Relaxed point defects in PbZrO3 (Pbam)

Each is one defect in a periodic cell, named by the atoms that it adds and removes. Nearby atoms may have rearranged, and its site needn't be the most stable one. Unless it was free, the lattice is the bulk crystal's, which may come from another functional.

One interstitial H atom (HO48Pb16Zr16, charge +1), loosely relaxed in r2SCAN:
81
Lattice="-5.9167 0 8.221 5.9167 0 8.221 0 11.8255 0" pbc="T T T"
O 0.202 2.817 1.818
O -0.196 9.006 1.818
O 0 -0.001 2.427
O -0.004 5.908 2.393
H 0.017 5.93 3.367
Pb 1.153 1.438 4.102
O -1.342 1.827 4.111
O 1.638 4.075 4.097
Pb -1.915 4.33 4.14
O -1.632 7.752 4.097
O 1.344 10 4.111
Pb -1.152 10.392 4.104
Pb 1.929 7.512 4.163
O 0.002 0 5.782
O -2.972 5.909 5.808
O 2.984 5.91 5.812
O -2.958 0 6.014
O 0.005 5.917 5.973
O 2.964 11.823 6.014
Zr 4.379 1.467 6.143
Zr 1.426 4.448 6.133
Zr -1.424 7.378 6.134
Zr -4.377 10.358 6.143
Zr -1.531 1.452 6.173
Zr 1.534 10.378 6.174
O 0.174 2.836 6.405
O -2.772 3.102 6.389
O 3.143 3.096 6.413
O -3.144 8.726 6.409
O 2.766 8.717 6.381
O -0.175 8.993 6.404
O -1.168 1.13 8.217
O 4.739 1.145 8.214
Pb -4.715 1.493 8.199
Pb 1.219 1.551 8.213
Pb -1.7 4.411 8.156
Pb 4.146 4.353 8.219
O -4.174 4.798 8.227
O 1.767 4.773 8.208
O 4.177 7.031 8.228
O -1.764 7.055 8.209
Pb 1.702 7.416 8.16
Pb -4.144 7.47 8.223
Pb -1.216 10.275 8.217
Pb 4.719 10.334 8.201
O -4.736 10.681 8.213
O 1.172 10.697 8.216
O 0.19 2.822 10.02
O -2.756 3.079 9.985
O 3.148 3.091 10.046
O -3.141 8.739 10.046
O 2.762 8.751 9.986
O -0.184 9.001 10.018
Zr -1.511 1.449 10.276
Zr 4.385 1.457 10.274
Zr -4.359 4.338 10.255
Zr 1.423 4.455 10.266
Zr -1.42 7.372 10.267
Zr 4.36 7.488 10.256
Zr -4.382 10.369 10.274
Zr 1.513 10.377 10.277
O -2.963 0.012 10.414
O -0.001 5.911 10.429
O 2.963 11.817 10.415
O -2.943 5.904 10.636
O 2.941 5.925 10.641
O 0 0 10.651
Pb 1.153 1.48 12.34
O -1.328 1.848 12.322
O 1.612 4.069 12.334
O -1.607 7.755 12.335
O 1.33 9.978 12.322
Pb -1.151 10.347 12.344
Pb -1.759 4.507 12.367
Pb 1.759 7.321 12.377
O 0.002 0 14.018
O 0.006 5.917 14.186
Zr 1.407 4.444 14.404
Zr -1.401 7.381 14.408
O 0.18 2.82 14.621
O -0.18 9.009 14.621

One interstitial H atom (HO48Pb16Zr16, charge -1), relaxed in r2SCAN:
81
Lattice="-5.9167 0 8.221 5.9167 0 8.221 0 11.8255 0" pbc="T T T"
O -0.144 8.934 1.788
O 0.198 2.766 1.903
Zr 1.404 4.431 2.085
Zr -1.43 7.373 2.066
O -0.049 5.86 2.218
O -0.11 11.723 2.363
O -1.457 1.752 4.072
Pb -1.857 4.44 4.1
Pb 1.806 7.352 4.149
O -1.616 7.712 4.134
O 1.28 9.988 4.107
Pb -1.17 10.387 4.11
Pb 1.154 1.613 4.176
O 1.652 4.082 4.166
O 2.937 5.906 5.738
O -2.987 5.902 5.793
O -0.102 11.733 5.821
O -2.996 0.002 6.084
O 2.861 0.052 6.06
Zr -1.559 1.462 6.139
O 0.251 2.673 6.088
Zr -4.4 10.362 6.147
Zr 4.363 1.44 6.179
O -0.025 5.85 6.165
Zr -1.436 7.366 6.178
Zr 1.508 10.362 6.157
O -2.774 3.107 6.339
Zr 1.431 4.422 6.329
O 2.776 8.736 6.318
O -3.142 8.738 6.422
O -0.184 8.954 6.432
O 3.131 3.087 6.534
O 4.78 1.142 8.219
O -1.185 1.328 8.219
Pb -4.704 1.521 8.218
Pb 1.197 1.563 8.219
H 0.555 3.697 8.221
Pb -1.799 4.406 8.217
Pb 4.318 4.413 8.218
O -4.254 4.673 8.218
O 2.155 5.158 8.219
O -1.829 7.03 8.22
O 4.188 7.145 8.219
Pb -4.209 7.489 8.222
Pb 1.741 7.503 8.22
Pb -1.204 10.281 8.22
Pb 4.74 10.259 8.222
O 1.176 10.619 8.219
O -4.749 10.67 8.218
O 3.136 3.092 9.907
O -3.137 8.743 10.014
O -0.181 8.952 10.004
O -2.769 3.113 10.101
Zr 1.43 4.422 10.108
O 2.78 8.74 10.119
Zr 4.362 1.438 10.259
Zr -1.559 1.463 10.299
O -0.03 5.846 10.274
Zr -1.436 7.367 10.262
Zr -4.4 10.363 10.291
Zr 1.508 10.361 10.281
O -2.998 0.006 10.354
O 2.855 0.058 10.376
O 0.256 2.67 10.35
O -2.993 5.907 10.646
O -0.104 11.732 10.619
O 2.933 5.91 10.7
Pb 1.155 1.61 12.26
O 1.652 4.082 12.271
Pb -1.857 4.44 12.331
Pb 1.806 7.35 12.299
O -1.617 7.712 12.306
O 1.28 9.987 12.331
Pb -1.172 10.388 12.334
O -1.457 1.754 12.366
O -0.107 11.725 14.074
O -0.041 5.867 14.218
Zr 1.404 4.43 14.351
Zr -1.429 7.371 14.374
O 0.194 2.769 14.536
O -0.149 8.939 14.648

One interstitial H atom (HO48Pb16Zr16, charge -3), loosely relaxed in r2SCAN:
81
Lattice="-5.9167 0 8.221 5.9167 0 8.221 0 11.8255 0" pbc="T T T"
O 0.059 2.939 1.883
O -0.273 9.079 1.912
Zr 1.449 4.427 2.014
Zr -1.404 7.353 2.033
O 0.137 0.101 2.124
O 0.126 6.028 2.203
Pb 1.198 1.642 4.109
O -1.373 1.684 4.109
O 1.594 4.13 4.11
Pb -1.788 4.387 4.105
Pb 1.824 7.32 4.11
O -1.605 7.784 4.109
O 1.224 10.06 4.11
Pb -1.176 10.177 4.125
O -2.836 5.834 5.749
O 3.043 5.834 5.812
O 0.125 6.029 6.021
O 3.159 11.629 5.966
O 0.137 0.101 6.077
Zr -4.383 10.342 6.146
Zr -1.549 1.404 6.169
Zr 1.449 4.424 6.206
Zr -1.406 7.35 6.187
Zr 1.553 10.371 6.156
O -2.71 11.554 6.245
O 0.055 2.939 6.337
O -3.221 8.613 6.301
O 2.709 8.636 6.271
O -0.281 9.085 6.297
O -2.89 2.97 6.437
O 3.058 3.027 6.488
Pb -4.801 1.474 8.122
O 4.651 1.326 8.164
Pb 4.224 4.084 8.16
O -4.172 4.836 8.206
O 1.743 4.833 8.234
O -1.766 7.179 8.223
O 4.152 7.174 8.218
Pb -4.166 7.48 8.246
Pb 1.756 7.467 8.194
O -4.604 10.41 8.244
Pb -1.215 10.428 8.168
O 1.294 10.422 8.194
O -1.262 1.304 8.274
Pb 1.117 1.469 8.329
Pb -1.697 4.093 8.282
Pb 4.71 10.43 8.279
O -2.857 3.024 9.947
O 0.044 3.021 10.003
O 3.029 2.972 10.008
O 2.699 8.617 10.131
O -3.207 8.633 10.174
O -0.237 9.08 10.151
O 3.204 11.556 10.183
O 0.289 0.213 10.259
Zr 4.366 1.402 10.273
Zr 1.459 4.477 10.264
Zr -1.386 7.388 10.276
Zr 1.534 10.341 10.292
Zr -4.363 10.37 10.286
O 0.142 6.04 10.404
O -2.756 11.629 10.477
Zr -1.449 1.46 10.568
O -2.869 5.831 10.629
O 3.077 5.837 10.689
H -0.872 0.376 12.333
Pb 1.186 1.532 12.331
O -2.355 2.092 12.328
O 1.673 4.076 12.33
Pb -1.783 4.501 12.331
Pb 1.824 7.439 12.333
O -1.585 7.561 12.331
O 1.417 10.113 12.33
Pb -1.524 10.271 12.337
Zr -1.448 1.463 14.091
O 0.143 6.041 14.256
O 0.281 0.207 14.414
Zr 1.459 4.478 14.398
Zr -1.387 7.386 14.386
O -0.235 9.077 14.513
O 0.045 3.023 14.658

One interstitial H atom (HO48Pb16Zr16, charge -2, atomic moments summing to 0.6 μB), loosely relaxed in r2SCAN:
81
Lattice="-5.9167 0 8.221 5.9167 0 8.221 0 11.8255 0" pbc="T T T"
O -0.122 8.909 1.776
O 0.234 2.72 1.965
Zr 1.409 4.439 2.098
Zr -1.435 7.373 2.065
O -0.123 5.798 2.219
O -0.116 11.694 2.352
Pb -1.881 4.392 4.003
O -1.41 1.712 4.089
O -1.639 7.715 4.124
O 1.293 9.981 4.103
Pb -1.161 10.382 4.137
Pb 1.158 1.666 4.157
O 1.624 4.087 4.176
Pb 1.765 7.309 4.24
O 2.918 5.916 5.746
O -3.045 5.935 5.833
O -0.108 11.702 5.869
O -3.004 0.015 6.091
O 2.895 0.031 6.055
O 0.25 2.667 6.115
O -0.01 5.88 6.121
Zr -4.392 10.361 6.146
Zr 4.386 1.429 6.168
Zr -1.552 1.463 6.159
Zr -1.442 7.339 6.157
Zr 1.516 10.378 6.157
O -2.786 3.097 6.313
O 2.765 8.709 6.3
O 3.225 3.139 6.388
Zr 1.417 4.398 6.416
O -0.187 8.936 6.387
O -3.107 8.785 6.491
O 4.778 1.185 8.219
O -1.207 1.424 8.22
Pb -4.675 1.57 8.217
Pb 1.234 1.678 8.222
H 0.33 4.022 8.22
Pb -1.826 4.43 8.219
Pb 4.384 4.458 8.22
O -4.412 4.567 8.218
O 2.214 5.157 8.221
O -1.777 7.06 8.219
O 4.199 7.127 8.22
Pb -4.17 7.51 8.224
Pb 1.712 7.56 8.221
Pb -1.191 10.213 8.22
Pb 4.768 10.275 8.224
O 1.253 10.409 8.218
O -4.756 10.686 8.218
O -3.103 8.79 9.945
O 3.224 3.138 10.044
Zr 1.416 4.4 10.026
O -0.185 8.934 10.047
O -2.781 3.101 10.126
O 2.77 8.713 10.134
O -3.004 0.018 10.347
Zr 4.385 1.429 10.269
Zr -1.552 1.463 10.28
O 0.261 2.658 10.316
O -0.014 5.876 10.318
Zr -1.443 7.34 10.284
Zr -4.392 10.362 10.293
Zr 1.515 10.378 10.28
O 2.892 0.032 10.381
O -3.052 5.943 10.597
O -0.11 11.7 10.573
O 2.915 5.919 10.697
Pb 1.765 7.31 12.209
O -1.407 1.721 12.348
Pb 1.159 1.659 12.281
O 1.623 4.084 12.26
O -1.64 7.713 12.315
O 1.293 9.981 12.334
Pb -1.16 10.378 12.306
Pb -1.881 4.391 12.441
O -0.112 11.699 14.08
O -0.115 5.806 14.215
Zr 1.408 4.437 14.339
Zr -1.434 7.374 14.377
O 0.232 2.723 14.474
O -0.129 8.915 14.66

One interstitial B atom (BO48Pb16Zr16, charge +3), relaxed in r2SCAN:
81
Lattice="-5.9167 0 8.221 5.9167 0 8.221 0 11.8255 0" pbc="T T T"
O 0.179 2.802 1.764
O -0.207 9.027 1.87
Zr -1.454 1.504 2.11
Zr 1.393 4.428 2.116
Zr -1.435 7.364 2.058
O -0.038 5.895 2.238
O 0.01 0.026 2.453
Pb -1.16 10.269 4.049
Pb 1.244 1.371 4.092
O -1.239 1.936 4.135
Pb 1.78 7.383 4.093
O -1.633 7.749 4.123
O 1.301 10.02 4.101
O 1.454 4.041 4.178
Pb -1.738 4.498 4.201
O -0.005 0.062 5.837
O -3 5.924 5.812
O 2.924 5.921 5.771
O -3.017 0.051 5.987
O 2.95 0.029 6.103
Zr -1.599 1.424 6.064
O -0.07 5.851 6.058
Zr 1.52 10.329 6.131
Zr 1.486 4.491 6.206
Zr -1.43 7.387 6.154
Zr -4.4 10.336 6.187
O -2.775 3.121 6.273
O 3.097 3.042 6.434
O 2.773 8.739 6.351
O -3.144 8.752 6.407
O -0.197 9.019 6.431
O 0.13 2.898 6.972
Pb 2.071 1.113 8.219
O 4.614 1.145 8.219
O -1.221 1.447 8.219
Pb -4.675 1.567 8.218
B -0.26 2.466 8.219
Pb 4.231 4.37 8.218
Pb -1.938 4.637 8.216
O -4.24 4.743 8.219
O 1.888 4.935 8.219
O -1.829 7.097 8.22
O 4.153 7.097 8.219
Pb -4.213 7.455 8.22
Pb 1.746 7.462 8.22
Pb 4.674 10.25 8.221
Pb -1.162 10.253 8.221
O 1.245 10.644 8.219
O -4.769 10.684 8.218
O 0.13 2.899 9.466
O 3.099 3.044 10.005
O -3.14 8.757 10.029
O -0.196 9.018 10.008
O 2.776 8.742 10.088
O -2.771 3.125 10.167
Zr 1.486 4.492 10.231
O 2.948 0.031 10.337
Zr -1.43 7.388 10.284
Zr -4.399 10.336 10.251
Zr 1.52 10.328 10.307
O -3.017 0.053 10.447
Zr -1.598 1.425 10.374
O -0.073 5.848 10.382
O -0.003 0.064 10.599
O -3.003 5.928 10.628
O 2.922 5.923 10.668
Pb -1.738 4.498 12.232
Pb 1.245 1.368 12.344
O -1.24 1.935 12.303
O 1.453 4.04 12.259
O -1.634 7.75 12.316
O 1.298 10.02 12.337
Pb 1.78 7.382 12.351
Pb -1.162 10.267 12.393
O 0.01 0.026 13.985
O -0.033 5.9 14.201
Zr -1.455 1.504 14.327
Zr 1.392 4.428 14.32
Zr -1.436 7.363 14.382
O -0.212 9.03 14.567
O 0.176 2.804 14.676

One interstitial B atom (BO48Pb16Zr16, charge +1), relaxed in r2SCAN:
81
Lattice="-5.9167 0 8.221 5.9167 0 8.221 0 11.8255 0" pbc="T T T"
O -0.048 2.973 1.612
Zr -1.426 7.361 2.045
O -0.249 9.066 2.021
Zr -1.461 1.468 2.119
Zr 1.444 4.357 2.169
O 0.169 0.188 2.297
O -0.118 5.83 2.348
Pb 1.276 1.315 4.13
O -1.187 1.892 4.125
Pb -1.227 10.114 4.117
O 1.457 10.191 4.054
O 1.113 3.994 4.215
Pb -1.331 4.594 4.197
Pb 1.825 7.364 4.15
O -1.703 7.711 4.161
O -3.044 5.883 5.831
O 2.886 5.919 5.791
O 0.117 0.167 5.925
O -0.14 5.83 6.031
O -0.247 9.138 6.029
Zr -1.588 1.396 6.072
O -2.996 2.922 6.135
Zr 1.517 10.327 6.111
O -2.862 11.721 6.102
Zr 1.53 4.455 6.241
Zr -4.394 10.323 6.212
O 2.996 11.813 6.15
Zr -1.468 7.397 6.277
O 2.755 8.7 6.256
O 2.982 2.953 6.47
O -3.116 8.738 6.515
O 0.018 2.966 6.968
O 4.55 1.093 8.217
Pb 1.972 1.168 8.216
Pb -4.718 1.549 8.235
O -1.363 1.556 8.221
B -0.445 2.623 8.222
Pb 4.478 4.268 8.217
O -4.356 4.65 8.219
Pb -2.013 4.882 8.224
O 1.704 4.946 8.219
O 4.261 7.182 8.22
Pb -4.168 7.259 8.215
Pb 1.717 7.447 8.215
O -0.776 7.865 8.219
Pb -1.162 10.153 8.215
Pb 4.648 10.283 8.222
O 1.26 10.438 8.218
O -4.855 10.661 8.219
O 0.014 2.966 9.477
O -3.121 8.734 9.926
O 2.981 2.952 9.966
Zr 1.531 4.456 10.197
Zr -1.466 7.4 10.162
O 2.752 8.697 10.176
Zr -4.394 10.321 10.226
O -3.013 2.905 10.298
Zr 1.516 10.325 10.328
O -2.856 11.712 10.341
O 2.996 11.812 10.283
Zr -1.59 1.394 10.369
O -0.137 5.833 10.406
O -0.246 9.136 10.411
O 0.116 0.163 10.523
O -3.038 5.875 10.603
O 2.889 5.918 10.65
O 1.114 3.998 12.223
Pb -1.327 4.596 12.245
Pb 1.275 1.314 12.307
O -1.188 1.898 12.312
Pb 1.82 7.362 12.288
O -1.701 7.705 12.278
Pb -1.223 10.12 12.326
O 1.471 10.181 12.384
O 0.157 0.172 14.121
O -0.12 5.827 14.092
Zr -1.456 1.468 14.32
Zr 1.447 4.354 14.271
Zr -1.424 7.361 14.394
O -0.245 9.062 14.417
O -0.042 2.968 14.823

One interstitial B atom (BO48Pb16Zr16, charge +2, atomic moments summing to 0.6 μB), loosely relaxed in r2SCAN:
81
Lattice="-5.9167 0 8.221 5.9167 0 8.221 0 11.8255 0" pbc="T T T"
O 0.175 2.82 1.824
O -0.228 9.046 1.854
Zr -1.464 1.492 2.075
Zr 1.387 4.437 2.102
Zr -1.443 7.367 2.058
O -0.005 5.94 2.225
O 0.008 0.017 2.482
Pb -1.182 10.292 4.041
Pb 1.245 1.372 4.072
O -1.275 1.915 4.122
Pb 1.772 7.362 4.084
O -1.641 7.753 4.118
O 1.281 9.983 4.093
O 1.499 4.082 4.181
Pb -1.786 4.47 4.208
O 0.008 0.077 5.826
O -3.003 5.935 5.804
O 2.92 5.923 5.806
O 2.976 11.802 5.922
O -3.019 0.062 6.002
Zr -1.594 1.443 6.079
O -0.072 5.866 6.058
Zr 1.522 10.328 6.109
Zr 1.454 4.49 6.214
Zr -1.438 7.394 6.156
Zr -4.405 10.337 6.186
O -2.761 3.148 6.252
O 3.103 3.05 6.43
O -3.156 8.748 6.402
O 2.771 8.745 6.361
O -0.203 9.025 6.427
O 0.076 2.945 6.964
Pb 1.994 1.106 8.221
O 4.888 1.131 8.222
O -1.207 1.406 8.226
Pb -4.652 1.561 8.219
B -0.112 2.336 8.234
Pb 4.201 4.385 8.218
Pb -1.883 4.58 8.225
O -4.25 4.727 8.218
O 1.878 4.925 8.22
O -1.823 7.109 8.219
O 4.15 7.1 8.219
Pb -4.204 7.434 8.225
Pb 1.742 7.471 8.222
Pb -1.153 10.267 8.22
Pb 4.663 10.272 8.223
O 1.243 10.647 8.211
O -4.756 10.689 8.22
O 0.054 2.961 9.498
O 3.08 3.021 9.967
O -3.154 8.75 10.04
O -0.195 9.021 9.999
O 2.767 8.746 10.075
O -2.776 3.14 10.195
Zr 1.457 4.486 10.23
Zr -1.432 7.391 10.286
Zr -4.407 10.335 10.251
Zr 1.514 10.334 10.323
O 2.96 0.007 10.404
Zr -1.598 1.44 10.372
O -0.047 5.885 10.377
O -3.022 0.055 10.459
O -0.003 0.07 10.613
O -2.995 5.933 10.625
O 2.932 5.914 10.638
O -1.265 1.915 12.324
O 1.501 4.069 12.259
Pb -1.801 4.449 12.257
Pb 1.772 7.37 12.346
O -1.642 7.747 12.32
O 1.313 10.002 12.341
Pb 1.225 1.386 12.385
Pb -1.193 10.306 12.41
O 0.003 0.009 13.962
O -0.017 5.923 14.214
Zr 1.386 4.434 14.338
Zr -1.479 1.478 14.383
Zr -1.442 7.366 14.379
O 0.191 2.799 14.606
O -0.222 9.041 14.577

One interstitial Na atom (NaO48Pb16Zr16, charge +1), loosely relaxed in r2SCAN:
81
Lattice="-5.9167 0 8.221 5.9167 0 8.221 0 11.8255 0" pbc="T T T"
O -0.177 9.017 1.821
O 0.187 2.845 1.895
Zr 1.423 4.511 2.025
Zr -1.43 7.417 2.063
O -0.001 5.948 2.184
O -0.018 0.017 2.394
Na 2.953 0.017 4.109
Pb 0.912 1.841 4.107
O -1.381 1.864 4.109
O 1.602 4.143 4.109
Pb -1.815 4.522 4.103
Pb 1.826 7.428 4.112
O -1.649 7.758 4.109
O 1.458 10.128 4.109
Pb -1.12 10.456 4.109
O -0.018 0.017 5.825
O -2.952 5.912 5.783
O 2.961 5.916 5.767
O -2.956 0.001 5.982
O 0.007 5.956 6.034
Zr -1.566 1.468 6.177
Zr 4.43 1.5 6.218
Zr 1.423 4.509 6.193
Zr -1.43 7.416 6.155
Zr 1.485 10.342 6.219
Zr -4.359 10.372 6.176
O 2.958 0.006 6.266
O 0.184 2.847 6.323
O -2.793 3.086 6.448
O 3.134 3.101 6.413
O -3.144 8.742 6.431
O 2.767 8.731 6.405
O -0.18 9.02 6.393
Pb 1.255 1.512 8.123
Pb 4.654 10.333 8.136
O -1.153 1.148 8.188
Pb -1.744 4.393 8.198
Pb 4.171 4.39 8.237
O -4.134 4.809 8.216
O 1.783 4.809 8.222
O -1.788 7.043 8.214
O 4.129 7.039 8.224
Pb -4.177 7.447 8.201
Pb 1.74 7.446 8.243
O -4.771 10.686 8.187
O 4.763 1.15 8.251
Pb -4.664 1.514 8.314
Pb -1.261 10.333 8.308
O 1.145 10.686 8.251
O 0.164 2.833 10.037
O -2.78 3.103 10.024
O 3.129 3.092 9.997
O -3.146 8.737 10.033
O 2.778 8.746 10.005
O -0.196 9.003 10.117
O -2.96 0.008 10.173
Zr -1.486 1.5 10.221
Zr -1.428 7.336 10.246
Zr -4.434 10.341 10.221
Zr 4.351 1.468 10.261
Zr 1.424 4.426 10.282
Zr 1.558 10.371 10.262
O -0.001 5.899 10.401
O 2.958 0.004 10.456
O 0.02 0.007 10.622
O -2.959 5.919 10.672
O 2.958 5.919 10.655
Pb 1.126 1.378 12.33
O -1.463 1.724 12.329
O 1.642 4.086 12.329
Pb -1.83 4.42 12.328
Pb 1.813 7.33 12.334
O -1.605 7.701 12.33
Pb -0.924 10.007 12.332
O 1.37 9.974 12.329
O 0.021 0.007 14.036
O 0.005 5.904 14.259
Zr 1.426 4.425 14.375
Zr -1.427 7.335 14.415
O -0.198 9.005 14.543
O 0.163 2.835 14.622

One interstitial Na atom (NaO48Pb16Zr16, charge -1), loosely relaxed in r2SCAN:
81
Lattice="-5.9167 0 8.221 5.9167 0 8.221 0 11.8255 0" pbc="T T T"
O -0.133 8.954 1.756
Zr 1.444 4.46 2.006
O 0.147 2.862 2.061
Zr -1.401 7.375 2.067
O 0.047 5.937 2.206
O -0.121 11.726 2.279
O -1.501 1.635 4.099
Pb 0.937 1.822 4.097
O 1.717 4.087 4.098
Pb -1.821 4.461 4.083
Pb 1.866 7.389 4.104
O -1.595 7.733 4.1
O 1.456 10.131 4.102
Pb -1.18 10.4 4.103
O -2.916 5.903 5.779
O 2.99 5.883 5.773
O -0.111 11.732 5.927
O 0.065 5.953 5.997
O 0.137 2.869 6.132
Zr -1.401 7.371 6.132
Zr -1.526 1.442 6.218
Zr 1.447 4.456 6.19
Zr 1.503 10.316 6.207
O 2.866 0.075 6.3
O -3.133 8.748 6.326
O -3.102 0.174 6.401
O -2.786 3.095 6.446
O 2.76 8.697 6.408
O -0.139 8.959 6.448
O 3.141 3.101 6.46
Pb -4.201 7.453 8.137
O -1.103 1.232 8.23
O 4.812 1.217 8.191
Pb -4.473 1.274 8.195
Pb 1.442 1.275 8.213
Pb -1.743 4.354 8.192
Pb 4.174 4.353 8.215
O -4.14 4.808 8.206
O 1.776 4.806 8.214
O -1.793 7.03 8.182
O 4.128 7.029 8.238
Pb -1.214 10.328 8.222
Pb 4.702 10.328 8.19
O -4.764 10.674 8.155
Pb 1.719 7.449 8.277
O 1.156 10.676 8.27
O 2.796 0.197 10.03
O -2.761 3.118 9.97
O 3.15 3.115 9.988
O -3.151 8.706 10.01
O -0.173 8.96 9.959
O -3.06 0.083 10.128
O 2.794 8.756 10.091
Zr 4.392 1.443 10.198
O 0.135 2.87 10.165
Zr -1.431 7.334 10.21
Zr -4.415 10.315 10.217
Zr -1.459 1.501 10.257
Zr 1.428 4.402 10.269
O 0.048 5.938 10.357
Zr 1.53 10.335 10.392
O -2.938 5.894 10.649
O 2.991 5.911 10.64
O 0.013 0.015 10.67
Pb 1.395 1.266 12.301
O -1.674 1.765 12.321
O 1.707 4.148 12.319
Pb -1.794 4.384 12.305
Pb 1.773 7.273 12.329
O -1.553 7.61 12.32
Pb -0.839 9.927 12.32
O 2.297 10.807 12.32
Na -2.904 11.74 12.326
O 0.022 0.02 13.974
Zr 1.531 10.341 14.247
O 0.071 5.955 14.285
Zr -1.456 1.504 14.38
Zr 1.433 4.4 14.369
Zr -1.428 7.329 14.427
O 0.12 2.886 14.493
O -0.176 8.965 14.679

One interstitial Cu atom (CuO48Pb16Zr16, charge +1), loosely relaxed in r2SCAN:
81
Lattice="-5.9167 0 8.221 5.9167 0 8.221 0 11.8255 0" pbc="T T T"
O -0.187 9.003 1.747
O 0.181 2.832 1.86
Zr 1.426 4.487 2.034
Zr -1.429 7.398 2.058
Zr 1.477 10.342 2.077
O 0.011 5.944 2.186
O -0.038 11.822 2.421
Pb 0.931 1.74 4.107
O -1.428 1.85 4.109
O 1.621 4.127 4.109
Pb -1.817 4.486 4.103
Pb 1.783 7.389 4.115
O -1.621 7.772 4.109
O 1.202 9.887 4.108
Pb -1.209 10.434 4.108
O -2.944 5.91 5.778
O 2.989 5.887 5.804
O -0.039 11.82 5.798
O -2.972 0.014 6.01
O 2.957 0.006 6.013
O 0.02 5.953 6.03
Zr 1.476 10.343 6.141
Zr -1.564 1.473 6.184
Zr 4.456 1.52 6.199
Zr 1.427 4.485 6.183
Zr -1.429 7.397 6.161
Zr -4.367 10.37 6.198
O 2.75 8.724 6.345
O 0.176 2.836 6.359
O -2.796 3.086 6.449
O 3.127 3.075 6.424
O -3.141 8.74 6.413
O -0.19 9.006 6.468
O -1.184 1.13 8.209
O 4.733 1.13 8.231
Pb 1.239 1.533 8.167
Pb -1.752 4.401 8.22
Pb 4.163 4.4 8.215
O -4.138 4.807 8.217
O 1.778 4.806 8.221
O -1.791 7.063 8.221
O 4.126 7.063 8.217
Pb -4.182 7.458 8.235
Pb 1.735 7.457 8.209
Pb -1.222 10.3 8.247
Pb 4.694 10.3 8.197
O -4.725 10.682 8.235
O 1.191 10.68 8.203
Pb -4.678 1.535 8.265
O 0.175 2.845 9.979
O -2.784 3.08 10.017
O 3.126 3.093 9.994
O 2.782 8.745 10.022
O -3.16 8.732 10.089
O -0.188 9.011 10.084
Zr -1.459 1.519 10.241
Zr 1.549 10.368 10.242
Zr 4.353 1.472 10.255
Zr 1.432 4.449 10.284
Zr -1.428 7.351 10.258
O -2.961 0.009 10.425
O 2.944 0.015 10.429
O 0.005 5.91 10.415
O 0.039 0.024 10.615
O -2.934 5.892 10.635
O 2.967 5.915 10.661
Cu -2.85 0.171 12.33
Pb 1.205 1.345 12.332
O -1.348 1.823 12.33
O 1.64 4.063 12.329
Pb -1.809 4.486 12.326
Pb 1.82 7.37 12.333
O -1.599 7.7 12.33
O 1.399 10.012 12.33
Pb -0.966 10.078 12.332
O 0.037 0.023 14.043
O 0.014 5.918 14.245
Zr 1.434 4.447 14.373
Zr -1.427 7.349 14.402
O -0.191 9.014 14.574
O 0.172 2.847 14.68

One interstitial Cu atom (CuO48Pb16Zr16, charge +3), relaxed in r2SCAN:
81
Lattice="-5.9167 0 8.221 5.9167 0 8.221 0 11.8255 0" pbc="T T T"
O 0.012 2.953 1.585
O -0.217 9.043 1.922
Zr -1.424 7.38 2.05
Zr -1.443 1.509 2.112
Zr 1.46 4.442 2.104
O -0.065 5.875 2.327
O 0.048 0.067 2.442
Pb -1.152 10.322 4.049
O -1.285 1.916 4.131
O 1.231 4.018 4.127
Pb 1.796 7.428 4.061
O -1.697 7.711 4.121
O 1.33 9.989 4.105
Pb 1.25 1.385 4.232
Pb -1.293 4.592 4.197
O -0.005 0.013 5.802
O -2.949 5.839 5.918
O -0.056 5.891 5.914
O 2.895 5.956 5.918
O -2.917 11.772 6.048
O 2.937 0.036 6.051
Zr -1.582 1.459 6.107
Zr 1.557 4.467 6.108
Zr 1.523 10.331 6.127
Zr -1.416 7.409 6.159
Zr -4.378 10.366 6.182
O 0.025 2.919 6.39
O 3.042 3.015 6.413
O -3.175 8.697 6.36
O 2.772 8.744 6.412
O -0.177 9.011 6.449
O -3.017 2.934 6.455
Pb 2.071 1.112 8.224
O 4.447 1.116 8.219
O -1.129 1.452 8.219
Pb -4.525 1.666 8.22
Cu 0.047 2.904 8.218
Pb 4.492 4.225 8.225
O 1.187 4.389 8.218
Pb -2.001 4.703 8.185
O -4.327 4.842 8.221
O -1.797 7.099 8.219
O 4.249 7.189 8.219
Pb -4.222 7.53 8.221
Pb 1.802 7.515 8.231
Pb 4.7 10.228 8.222
Pb -1.139 10.336 8.228
O -4.741 10.559 8.218
O 1.265 10.639 8.219
O -3.012 2.938 9.989
O 0.041 2.903 10.047
O 3.044 3.015 10.019
O 2.775 8.747 10.032
O -0.165 8.997 9.981
O -3.159 8.713 10.067
Zr -1.581 1.462 10.332
Zr 1.555 4.469 10.329
Zr -1.418 7.404 10.28
Zr 1.52 10.333 10.313
Zr -4.374 10.364 10.258
O 2.93 0.043 10.384
O -2.923 11.782 10.389
O -0.061 5.884 10.526
O 2.892 5.959 10.494
O -0.01 0.005 10.631
O -2.967 5.864 10.554
Pb 1.243 1.39 12.202
Pb -1.301 4.594 12.24
O -1.278 1.913 12.308
O 1.236 4.017 12.31
O -1.689 7.725 12.318
O 1.325 9.977 12.333
Pb 1.795 7.448 12.384
Pb -1.161 10.315 12.395
O 0.051 0.066 13.998
O -0.065 5.878 14.109
Zr -1.445 1.507 14.329
Zr 1.448 4.441 14.329
Zr -1.429 7.384 14.39
O -0.224 9.047 14.519
O 0.012 2.952 14.856
